Relaxed point defects in Y2O3 (Pnma)

Each is one defect in a periodic cell, named by the atoms that it adds and removes. Nearby atoms may have rearranged, and its site needn't be the most stable one. Unless it was free, the lattice is the bulk crystal's, which may come from another functional.

C in place of one O atom (CO71Y48, charge +4), loosely relaxed in r2SCAN:
120
Lattice="5.9752 -9.9441 0 5.9752 9.9441 0 0 0 12.9259" pbc="T T T"
Y 4.422 -4.156 0.603
Y 4.423 5.816 0.604
Y 4.445 -0.828 0.696
Y 10.455 -0.82 0.688
Y 4.448 2.491 0.694
Y 10.458 2.48 0.689
O 6.897 -7.49 0.836
O 6.818 -4.155 0.784
O 0.92 -0.794 0.836
O 6.82 -0.789 0.786
O 6.824 2.449 0.787
O 6.821 5.808 0.784
O 9.135 -2.457 1.399
O 9.143 4.117 1.409
O 3.19 -2.498 1.48
O 9.201 0.83 1.485
O 3.196 4.159 1.489
O 3.257 0.831 1.603
Y 7.075 -5.78 2.545
Y 7.082 -2.468 2.459
Y 7.142 0.828 2.477
Y 7.087 4.127 2.458
Y 7.074 7.438 2.545
Y 1.183 0.828 2.578
O 5.283 -7.453 2.843
O 5.227 -4.169 2.792
O 11.256 -0.837 2.844
O 5.229 5.83 2.793
O 5.255 -0.845 2.871
O 5.26 2.504 2.869
O 8.156 -4.073 3.609
O 8.199 -0.844 3.618
O 8.197 2.499 3.619
O 8.157 5.734 3.611
Y 4.075 -2.614 3.786
O 2.368 -0.895 3.819
O 2.367 2.554 3.814
Y 4.075 4.273 3.789
Y 4.053 -5.822 3.851
Y 10.029 -2.468 3.853
Y 4.16 0.835 3.862
Y 10.071 0.83 3.863
O 6.106 -9.115 5.001
O 6.063 -5.714 4.995
O 6.06 7.369 5.002
O 5.928 -2.387 5.215
O 6.051 0.829 5.203
O 5.93 4.043 5.216
O 3.773 -4.172 5.612
O 3.77 5.831 5.615
Y 7.467 -0.865 5.746
O 9.798 -0.796 5.654
Y 7.47 2.521 5.747
O 9.799 2.452 5.655
Y 7.147 -7.361 5.761
Y 7.377 -4.099 5.788
Y 1.165 -0.926 5.763
Y 7.378 5.753 5.788
O 3.542 -0.276 6.307
O 3.533 1.912 6.292
C 2.863 0.818 6.577
Y 4.487 -5.791 7.105
Y 4.502 -2.538 7.134
Y 10.465 0.829 7.127
Y 4.501 4.195 7.132
Y 4.489 7.447 7.107
O 8.108 -5.775 7.184
O 2.13 -2.518 7.184
O 8.134 -2.473 7.249
O 7.857 0.827 7.297
O 8.132 4.131 7.25
Y 5.352 0.827 7.465
O 5.905 -7.499 7.731
O 5.903 9.157 7.733
O 5.769 -4.155 7.871
O 5.764 5.81 7.875
O 5.841 -1.09 8.094
O 5.839 2.746 8.091
Y 7.852 -4.142 8.986
Y 1.909 -0.898 9.049
Y 7.851 5.805 8.985
Y 7.891 -0.888 9.094
O 3.67 0.834 9.089
Y 7.89 2.545 9.091
Y 1.904 2.561 9.053
O 9.71 0.828 9.232
O 3.755 -5.831 9.278
O 3.684 -2.538 9.293
O 9.73 -2.455 9.28
O 3.683 4.196 9.295
O 0.743 0.828 10.016
O 6.624 0.829 10.005
O 6.723 -5.802 10.064
O 6.748 -2.584 10.137
O 6.75 4.24 10.133
O 6.726 7.466 10.063
Y 4.877 -4.165 10.342
Y 4.884 5.822 10.339
Y 4.871 -7.47 10.384
Y 4.839 -0.879 10.381
Y 10.847 -0.819 10.386
Y 4.842 2.537 10.386
O 2.767 -0.818 11.401
O 8.745 -0.806 11.411
O 2.769 2.476 11.401
O 8.746 2.464 11.408
O 2.877 -4.142 11.572
O 8.858 -4.147 11.574
O 5.159 -5.856 12.104
O 5.126 -2.443 12.12
O 5.076 0.829 12.104
O 11.117 0.83 12.103
O 5.126 4.106 12.119
O 5.161 7.515 12.106
Y 7.531 -5.806 12.243
Y 1.555 -2.483 12.244
Y 7.544 -2.489 12.243
Y 1.524 0.83 12.198
Y 7.464 0.831 12.177
Y 7.539 4.144 12.238

C in place of one O atom (CO71Y48, charge -1, atomic moments summing to 0.7 μB), loosely relaxed in r2SCAN:
120
Lattice="5.9752 -9.9441 0 5.9752 9.9441 0 0 0 12.9259" pbc="T T T"
Y 4.424 -4.144 0.648
Y 4.425 5.805 0.648
Y 4.432 -0.834 0.652
Y 10.407 -0.822 0.658
Y 4.431 2.495 0.651
Y 10.408 2.484 0.659
O 6.814 -7.451 0.827
O 6.813 -4.156 0.815
O 0.84 -0.832 0.827
O 6.808 -0.834 0.821
O 6.807 2.495 0.82
O 6.814 5.819 0.816
O 3.164 -2.487 1.437
O 9.121 -2.481 1.409
O 3.173 0.83 1.442
O 9.119 0.831 1.418
O 3.162 4.149 1.434
O 9.121 4.142 1.41
Y 7.062 -5.8 2.561
Y 7.057 -2.485 2.556
Y 1.085 0.832 2.576
Y 7.055 0.83 2.563
Y 7.056 4.144 2.554
Y 7.063 7.461 2.562
O 5.204 -7.457 2.832
O 5.207 -4.143 2.827
O 5.213 -0.833 2.839
O 11.18 -0.826 2.831
O 5.213 2.493 2.837
O 5.208 5.804 2.827
O 8.192 -4.133 3.62
O 2.221 -0.83 3.628
O 8.192 -0.83 3.619
O 2.221 2.492 3.629
O 8.191 2.491 3.62
O 8.19 5.792 3.62
Y 4.07 -5.799 3.887
Y 4.066 -2.484 3.885
Y 10.047 -2.485 3.885
Y 4.072 0.831 3.89
Y 10.049 0.831 3.9
Y 4.07 4.144 3.884
O 6.147 -9.113 5.029
O 6.137 -5.795 5.026
O 6.12 -2.481 5.041
O 6.134 0.83 5.019
O 6.119 4.141 5.045
O 6.135 7.455 5.029
O 3.819 -4.149 5.627
O 3.814 -0.822 5.648
O 9.791 -0.817 5.633
O 3.815 2.483 5.647
O 9.793 2.478 5.634
O 3.818 5.81 5.627
Y 7.407 -7.45 5.818
Y 7.405 -4.135 5.792
Y 1.43 -0.833 5.817
Y 7.406 -0.824 5.788
Y 7.408 2.483 5.789
Y 7.406 5.797 5.792
Y 4.534 -5.792 7.097
Y 4.534 -2.484 7.107
Y 4.519 0.831 7.127
Y 10.521 0.83 7.123
Y 4.533 4.144 7.108
Y 4.534 7.454 7.097
O 8.112 0.829 7.24
O 8.151 -5.762 7.255
O 2.176 -2.52 7.255
O 8.13 -2.467 7.252
O 2.165 0.829 7.287
O 8.13 4.128 7.252
O 5.849 -7.431 7.764
O 5.833 -4.133 7.825
O 5.831 5.795 7.828
O 5.85 9.091 7.764
O 5.816 -0.825 7.854
O 5.817 2.486 7.854
Y 7.886 -4.126 9
Y 1.888 -0.835 9.043
Y 7.864 -0.816 9.001
Y 1.889 2.502 9.037
Y 7.865 2.48 8.999
Y 7.887 5.79 8.995
O 3.753 -5.768 9.271
O 3.764 -2.485 9.299
O 9.727 -2.516 9.271
O 3.775 0.829 9.313
O 9.645 0.83 9.268
O 3.765 4.147 9.3
O 6.75 -5.734 10.08
O 6.751 -2.479 10.078
C 0.646 0.833 10.128
O 6.732 0.832 10.081
O 6.751 4.142 10.078
O 6.752 7.395 10.08
Y 4.855 -7.466 10.382
Y 4.9 -4.143 10.363
Y 4.896 -0.83 10.372
Y 10.834 -0.819 10.381
Y 4.893 2.489 10.372
Y 4.9 5.803 10.364
O 8.791 -0.826 11.536
O 8.788 2.486 11.534
O 2.858 -4.137 11.554
O 8.831 -4.146 11.552
O 2.92 -0.853 11.609
O 2.919 2.516 11.61
O 5.148 -5.803 12.116
O 5.181 -2.503 12.116
O 5.173 0.83 12.122
O 11.109 0.831 12.135
O 5.181 4.164 12.116
O 5.15 7.464 12.117
Y 7.518 -5.808 12.258
Y 1.544 -2.474 12.258
Y 7.534 -2.492 12.267
Y 1.607 0.832 12.286
Y 7.521 0.829 12.274
Y 7.533 4.154 12.267

C in place of one O atom (CO71Y48, charge +1, atomic moments summing to 0.7 μB), loosely relaxed in r2SCAN:
120
Lattice="5.9752 -9.9441 0 5.9752 9.9441 0 0 0 12.9259" pbc="T T T"
Y 10.396 -0.886 0.643
Y 10.396 2.544 0.643
Y 4.427 -4.122 0.655
Y 4.494 -0.852 0.671
Y 4.495 2.51 0.672
Y 4.427 5.779 0.655
O 6.772 -7.491 0.795
O 6.821 -4.136 0.819
O 0.796 -0.795 0.795
O 6.838 -0.833 0.824
O 6.838 2.49 0.823
O 6.821 5.794 0.818
O 9.179 0.829 1.264
O 3.151 -2.466 1.424
O 9.163 -2.485 1.436
O 3.168 0.829 1.395
O 3.151 4.124 1.425
O 9.163 4.142 1.437
Y 7.069 -5.802 2.553
Y 7.062 -2.494 2.573
Y 1.043 0.829 2.615
Y 7.062 0.829 2.566
Y 7.06 4.152 2.571
Y 7.069 7.46 2.553
O 5.207 -7.46 2.839
O 5.212 -4.138 2.833
O 5.217 -0.825 2.834
O 11.182 -0.827 2.839
O 5.217 2.481 2.834
O 5.211 5.797 2.833
O 8.189 -4.151 3.622
O 2.212 -0.828 3.635
O 8.217 -0.814 3.602
O 2.212 2.486 3.635
O 8.217 2.472 3.602
O 8.189 5.808 3.622
Y 4.079 -5.799 3.883
Y 4.069 -2.486 3.894
Y 10.052 -2.487 3.884
Y 4.074 0.829 3.907
Y 10.058 0.829 3.932
Y 4.07 4.144 3.893
O 6.147 -9.115 5.037
O 6.134 -2.477 5.009
O 6.142 0.828 4.981
O 6.135 4.135 5.009
O 6.113 -5.805 5.074
O 6.112 7.463 5.074
O 3.8 -4.122 5.644
O 9.796 -0.815 5.647
O 9.795 2.474 5.646
O 3.8 5.779 5.644
O 3.801 -0.805 5.664
O 3.801 2.463 5.664
Y 7.405 -7.457 5.816
Y 7.391 -4.136 5.798
Y 1.43 -0.83 5.815
Y 7.406 -0.821 5.755
Y 7.406 2.478 5.755
Y 7.39 5.795 5.798
Y 4.527 -5.78 7.086
Y 4.514 -2.472 7.122
Y 10.487 0.83 7.146
Y 4.514 4.129 7.122
Y 4.527 7.436 7.086
O 8.113 -2.453 7.237
Y 4.477 0.829 7.156
O 8.088 0.828 7.235
O 8.113 4.11 7.237
O 8.113 -5.804 7.287
O 2.138 -2.482 7.288
O 2.086 0.828 7.343
O 5.824 -4.114 7.822
O 5.824 5.772 7.823
O 5.766 -7.437 7.931
O 5.782 -0.809 7.889
O 5.782 2.466 7.89
O 5.765 9.095 7.931
Y 7.823 -0.81 8.948
Y 7.824 2.467 8.947
Y 7.862 -4.119 8.992
Y 7.862 5.776 8.992
Y 1.871 -0.873 9.069
Y 1.871 2.53 9.068
O 3.71 -5.688 9.258
O 9.685 -2.598 9.259
O 3.739 -2.458 9.301
O 3.696 0.828 9.341
O 9.661 0.828 9.277
O 3.739 4.116 9.3
O 6.731 -5.717 10.083
O 6.754 -2.45 10.089
O 6.744 0.829 10.098
O 6.754 4.107 10.089
O 6.731 7.374 10.083
Y 4.829 -7.308 10.278
Y 10.806 -0.979 10.278
C 6.46 -9.115 10.447
Y 4.885 -4.077 10.374
Y 4.896 -0.815 10.375
Y 4.895 2.472 10.374
Y 4.885 5.734 10.374
O 2.895 2.531 11.55
O 5.539 -9.115 11.571
O 8.833 -4.158 11.57
O 2.857 -4.128 11.57
O 2.896 -0.873 11.55
O 8.905 -0.821 11.621
O 8.904 2.478 11.622
O 5.15 -5.763 12.103
O 5.184 -2.48 12.119
O 5.151 0.829 12.133
O 5.184 4.136 12.119
O 5.15 7.42 12.104
Y 7.504 -5.806 12.259
Y 1.529 -2.48 12.259
Y 7.55 -2.492 12.268
Y 7.57 0.828 12.284
Y 7.549 4.15 12.268
Y 1.834 0.829 12.44

C in place of one O atom (CO71Y48, charge +3, atomic moments summing to 0.7 μB), loosely relaxed in r2SCAN:
120
Lattice="5.9752 -9.9441 0 5.9752 9.9441 0 0 0 12.9259" pbc="T T T"
Y 4.439 -4.137 0.636
Y 4.439 5.793 0.636
Y 4.44 -0.825 0.67
Y 10.4 -0.836 0.705
Y 4.441 2.485 0.67
Y 10.4 2.498 0.706
O 6.815 -7.447 0.804
O 6.81 -4.137 0.794
O 0.839 -0.84 0.805
O 6.823 -0.813 0.822
O 6.823 2.47 0.823
O 6.81 5.798 0.793
O 3.139 -2.49 1.352
O 9.128 -2.505 1.43
O 3.146 0.83 1.382
O 3.138 4.148 1.353
O 9.126 4.165 1.432
O 9.175 0.83 1.536
Y 7.08 -5.784 2.503
Y 7.067 -2.484 2.541
Y 7.062 4.143 2.538
Y 7.083 7.444 2.504
Y 1.127 0.83 2.566
Y 7.075 0.829 2.571
O 5.226 -7.41 2.834
O 5.211 -4.121 2.827
O 11.201 -0.876 2.834
O 5.211 5.783 2.827
O 5.218 -0.83 2.858
O 5.218 2.487 2.859
O 8.187 -4.15 3.636
O 2.278 -0.887 3.599
O 2.278 2.547 3.6
O 8.185 5.807 3.637
O 8.204 -0.857 3.651
O 8.202 2.516 3.651
Y 4.06 -5.78 3.848
Y 10.033 -2.506 3.849
Y 10.078 0.83 3.826
Y 4.082 -2.496 3.897
Y 4.097 0.829 3.946
Y 4.085 4.155 3.895
O 6.245 -9.115 4.824
O 6.069 -5.8 5.123
O 6.067 -2.481 5.113
O 6.13 0.829 5.102
O 6.069 4.14 5.113
O 6.067 7.461 5.124
Y 7.405 -7.425 5.693
O 3.797 -4.146 5.673
Y 1.434 -0.861 5.69
O 9.809 -0.802 5.687
O 9.808 2.465 5.684
O 3.797 5.805 5.671
Y 7.391 -4.141 5.809
Y 7.41 -0.869 5.794
O 3.739 -0.71 5.771
O 3.736 2.368 5.773
Y 7.409 2.525 5.793
Y 7.389 5.802 5.81
Y 4.52 7.413 7.05
Y 4.52 -5.755 7.051
Y 4.506 -2.465 7.124
Y 4.804 0.829 7.135
Y 10.227 0.833 7.057
Y 4.505 4.126 7.124
O 8.085 -5.83 7.289
O 2.11 -2.453 7.29
O 8.163 -2.518 7.265
O 8.039 0.83 7.276
O 8.162 4.177 7.265
C 0.92 0.819 7.579
O 6.134 -7.94 7.723
O 6.127 9.603 7.728
O 5.786 -4.155 7.885
O 5.88 -0.896 7.884
O 5.878 2.556 7.884
O 5.786 5.814 7.884
Y 7.85 -4.155 9.007
Y 7.907 2.51 9.05
Y 7.848 5.813 9.008
Y 7.907 -0.853 9.05
O 3.717 0.83 9.144
O 3.836 -5.918 9.242
O 9.814 -2.365 9.243
Y 2.014 -0.867 9.199
Y 2.011 2.525 9.197
O 3.765 -2.483 9.298
O 9.75 0.83 9.267
O 3.764 4.142 9.298
O 6.718 -5.838 10.068
O 6.755 -2.494 10.088
O 6.739 0.829 10.078
O 6.755 4.153 10.088
O 6.718 7.497 10.069
O 0.753 0.829 10.187
Y 4.878 -4.171 10.333
Y 4.879 5.83 10.332
Y 4.948 -0.846 10.369
Y 4.946 2.506 10.37
Y 4.875 -7.485 10.482
Y 10.851 -0.799 10.484
O 2.821 -4.15 11.446
O 8.797 -4.135 11.444
O 2.824 -0.822 11.437
O 2.823 2.48 11.438
O 8.79 -0.821 11.506
O 8.79 2.48 11.507
O 5.138 -5.802 12.112
O 5.153 -2.464 12.095
O 5.136 0.829 12.09
O 5.152 4.123 12.095
O 5.138 7.461 12.113
O 11.078 0.83 12.184
Y 7.539 -5.794 12.26
Y 1.564 -2.491 12.26
Y 7.529 -2.492 12.258
Y 1.559 0.829 12.316
Y 7.506 0.829 12.259
Y 7.528 4.15 12.259

C in place of one O atom (CO71Y48), loosely relaxed in r2SCAN:
120
Lattice="5.9752 -9.9441 0 5.9752 9.9441 0 0 0 12.9259" pbc="T T T"
Y 10.41 -0.868 0.627
Y 10.41 2.537 0.632
Y 4.435 -4.12 0.66
Y 4.466 -0.838 0.673
Y 4.466 2.508 0.672
Y 4.436 5.789 0.66
O 6.786 -7.462 0.822
O 6.831 -4.139 0.826
O 0.81 -0.813 0.822
O 6.829 -0.83 0.831
O 6.83 2.499 0.831
O 6.831 5.803 0.826
O 9.173 0.834 1.271
O 9.161 -2.471 1.423
O 3.183 0.834 1.448
O 9.166 4.14 1.434
O 3.164 -2.473 1.453
O 3.17 4.143 1.466
Y 7.069 -5.794 2.565
Y 7.059 -2.482 2.567
Y 1.061 0.833 2.607
Y 7.048 0.834 2.563
Y 7.059 4.152 2.566
Y 7.068 7.463 2.563
O 5.202 -7.461 2.838
O 5.215 -4.135 2.836
O 5.219 -0.824 2.848
O 11.175 -0.819 2.837
O 5.221 2.49 2.849
O 5.215 5.81 2.837
O 8.189 -4.126 3.628
O 2.208 -0.828 3.647
O 8.205 -0.805 3.604
O 2.209 2.493 3.645
O 8.205 2.472 3.602
O 8.189 5.798 3.627
Y 4.076 -5.797 3.881
Y 4.067 -2.482 3.896
Y 10.048 -2.479 3.886
Y 4.065 0.834 3.905
Y 10.052 0.834 3.916
Y 4.069 4.151 3.894
O 6.12 -2.474 5.03
O 6.125 0.834 5.005
O 6.126 4.145 5.021
O 6.136 -9.111 5.051
O 6.12 -5.795 5.054
O 6.115 7.466 5.062
O 3.802 -4.123 5.642
O 9.785 -0.814 5.638
O 9.785 2.487 5.636
O 3.802 5.789 5.644
O 3.792 -0.803 5.674
O 3.793 2.471 5.673
Y 7.395 -7.447 5.83
Y 7.392 -4.131 5.8
Y 1.421 -0.829 5.834
Y 7.395 -0.816 5.765
Y 7.395 2.487 5.761
Y 7.391 5.802 5.799
Y 4.516 -5.774 7.092
Y 4.507 -2.471 7.131
Y 10.49 0.836 7.126
Y 4.507 4.136 7.129
Y 4.519 7.443 7.092
O 8.11 -2.453 7.239
Y 4.481 0.835 7.158
O 8.087 0.836 7.222
O 8.106 4.123 7.239
O 8.118 -5.783 7.286
O 2.141 -2.493 7.288
O 2.093 0.834 7.355
O 5.816 -4.115 7.837
O 5.814 5.782 7.839
O 5.786 -7.422 7.857
O 5.789 -0.808 7.873
O 5.787 2.476 7.877
O 5.78 9.094 7.866
Y 7.87 -4.127 8.998
Y 7.825 -0.811 8.959
Y 7.825 2.478 8.956
Y 7.867 5.797 9.001
Y 1.848 -0.826 9.099
Y 1.84 2.49 9.088
O 3.714 -5.704 9.257
O 9.689 -2.568 9.259
O 3.741 -2.453 9.315
O 9.619 0.836 9.258
O 3.738 4.123 9.314
O 3.706 0.835 9.356
O 6.738 -5.727 10.085
O 6.754 -2.453 10.09
O 6.738 0.835 10.093
O 6.754 4.12 10.089
O 6.739 7.396 10.087
Y 4.839 -7.385 10.281
Y 10.821 -0.886 10.276
C 6.48 -9.101 10.421
Y 4.883 -4.104 10.374
Y 4.894 -0.816 10.391
Y 4.89 2.488 10.392
Y 4.883 5.775 10.375
O 8.826 -4.153 11.566
O 2.852 -4.126 11.565
O 2.944 -0.879 11.626
O 8.885 -0.81 11.61
O 2.951 2.549 11.644
O 8.886 2.48 11.615
O 5.508 -9.109 11.692
O 5.152 -5.76 12.11
O 5.195 -2.491 12.128
O 5.175 0.832 12.142
O 5.196 4.163 12.127
O 5.154 7.428 12.111
Y 7.504 -5.806 12.263
Y 1.533 -2.471 12.264
Y 7.552 -2.485 12.269
Y 7.561 0.835 12.288
Y 7.548 4.153 12.269
Y 1.762 0.834 12.388

Zn in place of one Y atom (O72Y47Zn, charge -1), loosely relaxed in r2SCAN:
120
Lattice="5.9752 -9.9441 0 5.9752 9.9441 0 0 0 12.9259" pbc="T T T"
Y 4.47 -0.837 0.636
Y 4.471 2.494 0.636
Y 4.419 -4.149 0.659
Y 10.424 -0.829 0.676
Y 10.426 2.477 0.686
Y 4.422 5.8 0.659
O 6.818 -7.475 0.828
O 6.787 -4.162 0.813
O 0.832 -0.846 0.791
O 6.813 -0.826 0.806
O 6.814 2.478 0.805
O 6.789 5.812 0.808
O 9.08 -2.503 1.35
O 3.197 0.827 1.279
O 3.155 -2.462 1.408
O 9.147 0.826 1.433
O 3.145 4.119 1.395
O 9.083 4.155 1.359
Zn 1.534 0.884 2.327
Y 7.03 -5.915 2.58
Y 7.06 -2.529 2.554
Y 7.101 0.836 2.589
Y 7.056 4.204 2.555
Y 7.04 7.612 2.568
O 5.142 -7.337 2.844
O 5.186 -4.132 2.842
O 11.115 -0.952 2.834
O 5.201 -0.831 2.828
O 5.2 2.484 2.827
O 5.183 5.782 2.839
O 8.175 -4.193 3.628
O 8.179 -0.873 3.621
O 2.178 -0.678 3.598
O 2.199 2.392 3.609
O 8.175 2.538 3.623
O 8.172 5.866 3.627
Y 4.035 -5.781 3.921
Y 4.07 -2.48 3.882
Y 10.016 -2.514 3.916
Y 4.056 0.826 3.897
Y 10.232 0.824 3.866
Y 4.065 4.127 3.88
O 6.119 -5.818 5.084
O 6.116 -2.497 5.073
O 6.137 0.828 5.051
O 6.117 4.155 5.072
O 6.121 7.479 5.082
O 6.012 -9.113 5.29
O 3.805 -0.833 5.626
O 3.81 2.483 5.636
O 3.803 -4.14 5.658
O 9.771 -0.855 5.656
O 9.768 2.51 5.658
O 3.804 5.793 5.657
Y 7.402 -7.476 5.797
Y 7.4 -4.16 5.809
Y 1.427 -0.804 5.796
Y 7.425 -0.832 5.789
Y 7.423 2.49 5.789
Y 7.4 5.817 5.808
Y 4.535 -5.809 7.128
Y 4.534 -2.489 7.107
Y 4.537 0.826 7.114
Y 10.504 0.827 7.12
Y 4.535 4.142 7.109
Y 4.535 7.463 7.128
O 8.128 -5.824 7.278
O 2.153 -2.465 7.275
O 8.127 -2.495 7.282
O 2.168 0.828 7.283
O 8.121 0.828 7.277
O 8.126 4.149 7.285
O 5.802 -7.456 7.919
O 5.822 -4.146 7.863
O 5.808 -0.832 7.871
O 5.808 2.483 7.873
O 5.822 5.799 7.862
O 5.8 9.11 7.92
Y 7.88 -4.144 9.025
Y 1.899 -0.835 9.031
Y 7.881 -0.831 9.021
Y 1.896 2.484 9.038
Y 7.878 2.481 9.024
Y 7.882 5.793 9.019
O 3.755 -5.799 9.306
O 3.763 -2.504 9.29
O 9.728 -2.497 9.303
O 3.765 0.825 9.289
O 9.716 0.827 9.316
O 3.76 4.151 9.29
O 6.748 -5.789 10.098
O 6.748 -2.489 10.085
O 0.77 0.822 10.102
O 6.75 0.825 10.073
O 6.75 4.143 10.086
O 6.751 7.439 10.094
Y 4.891 -0.833 10.343
Y 4.892 2.482 10.341
Y 4.89 -7.467 10.373
Y 4.899 -4.15 10.371
Y 10.862 -0.83 10.365
Y 4.897 5.799 10.367
O 8.815 -4.155 11.523
O 2.85 -4.146 11.528
O 2.835 -0.836 11.493
O 8.803 -0.832 11.504
O 2.833 2.484 11.494
O 8.804 2.482 11.505
O 5.154 -5.82 12.12
O 5.158 -2.494 12.105
O 5.174 0.827 12.081
O 11.116 0.827 12.118
O 5.157 4.144 12.1
O 5.143 7.458 12.105
Y 7.533 -5.81 12.281
Y 1.554 -2.492 12.272
Y 7.543 -2.492 12.274
Y 1.551 0.821 12.291
Y 7.532 0.824 12.257
Y 7.543 4.141 12.276

Zn in place of one Y atom (O72Y47Zn, charge +1), loosely relaxed in r2SCAN:
120
Lattice="5.9752 -9.9441 0 5.9752 9.9441 0 0 0 12.9259" pbc="T T T"
Y 4.409 -0.824 0.648
Y 4.418 2.471 0.622
Y 4.445 -4.121 0.681
Y 10.374 -0.891 0.719
Y 10.19 2.532 0.683
Y 4.404 5.764 0.669
O 6.799 -4.119 0.825
O 6.797 -0.82 0.819
O 6.823 2.487 0.816
O 6.783 5.777 0.834
O 0.753 -1.047 0.919
O 2.941 4.049 1.246
O 9.098 -2.519 1.41
O 3.173 -2.48 1.464
O 3.22 0.847 1.524
O 9.109 0.804 1.459
O 9.084 4.207 1.453
Y 1.157 0.717 2.288
O 5.374 -7.412 2.628
Y 7.043 -2.442 2.569
Y 7.055 0.837 2.603
Y 7.037 4.14 2.566
Y 7.023 7.407 2.602
Y 7.058 -5.69 2.691
O 5.214 -0.812 2.845
O 5.205 2.546 2.831
O 5.162 5.764 2.843
O 5.216 -4.112 2.86
O 11.146 -0.823 2.889
O 2.164 -0.8 3.607
O 8.191 -0.824 3.638
O 2.214 2.499 3.593
O 8.228 2.502 3.623
O 8.21 -4.098 3.663
O 8.194 5.767 3.667
Y 4.064 -5.76 3.905
Y 10.03 -2.477 3.932
Y 4.061 -2.448 3.885
Y 10.108 0.842 3.898
Y 4.032 0.857 3.861
Y 4.102 4.135 3.986
O 6.174 -5.775 4.987
O 6.146 0.861 5.043
O 6.118 -2.467 5.09
O 6.121 4.146 5.119
O 6.132 7.444 5.057
O 6.049 -9.091 5.171
O 3.795 -0.813 5.626
O 9.816 2.543 5.637
O 3.827 -4.149 5.656
O 9.782 -0.824 5.661
O 3.815 2.499 5.651
O 3.816 5.807 5.69
Y 7.409 -7.458 5.753
Y 1.411 -0.807 5.776
Y 7.409 -0.806 5.805
Y 7.44 2.497 5.808
Y 7.424 5.807 5.834
Y 7.411 -4.118 5.852
Y 4.551 -2.472 7.101
Y 4.531 0.838 7.099
Y 10.534 0.846 7.124
Y 4.535 7.467 7.137
Y 4.532 -5.782 7.15
Y 4.552 4.156 7.156
O 8.119 -5.814 7.272
O 2.16 -2.466 7.275
O 8.142 -2.464 7.299
O 2.153 0.846 7.265
O 8.159 0.864 7.29
O 8.143 4.15 7.313
O 5.803 -7.435 7.908
O 5.836 -4.125 7.87
O 5.831 -0.806 7.853
O 5.807 2.483 7.916
O 5.819 5.816 7.921
O 5.819 9.12 7.883
Y 1.902 -0.828 8.976
Y 7.898 -0.804 9
Y 1.884 2.507 8.966
Y 7.903 2.495 9.037
Y 7.874 -4.123 9.054
Y 7.88 5.816 9.051
O 3.77 -5.795 9.341
O 3.767 -2.481 9.299
O 9.74 -2.453 9.322
O 3.738 0.824 9.304
O 3.745 4.149 9.302
O 9.756 0.838 9.353
O 6.729 -5.797 10.091
O 6.768 -2.429 10.102
O 0.754 0.822 10.092
O 6.77 0.828 10.102
O 6.756 4.146 10.106
O 6.753 7.493 10.107
Y 4.918 -0.821 10.348
Y 4.912 2.492 10.329
Y 4.945 -7.419 10.378
Y 4.877 -4.109 10.395
Y 10.909 -0.856 10.358
Y 4.889 5.801 10.369
O 8.743 -4.163 11.473
O 2.844 -4.13 11.547
O 2.908 2.508 11.543
O 2.904 -0.833 11.576
O 8.847 2.491 11.601
O 8.93 -0.776 11.652
Zn 1.991 0.831 11.722
O 5.161 -2.487 12.11
O 5.154 0.836 12.105
O 5.136 4.159 12.112
O 5.115 7.394 12.11
O 5.2 -5.84 12.212
Y 7.547 -5.814 12.244
O 11.148 0.903 12.249
Y 7.536 -2.472 12.288
Y 1.53 -2.434 12.305
Y 7.506 0.83 12.286
Y 7.498 4.178 12.274
O 6.393 -8.412 12.908
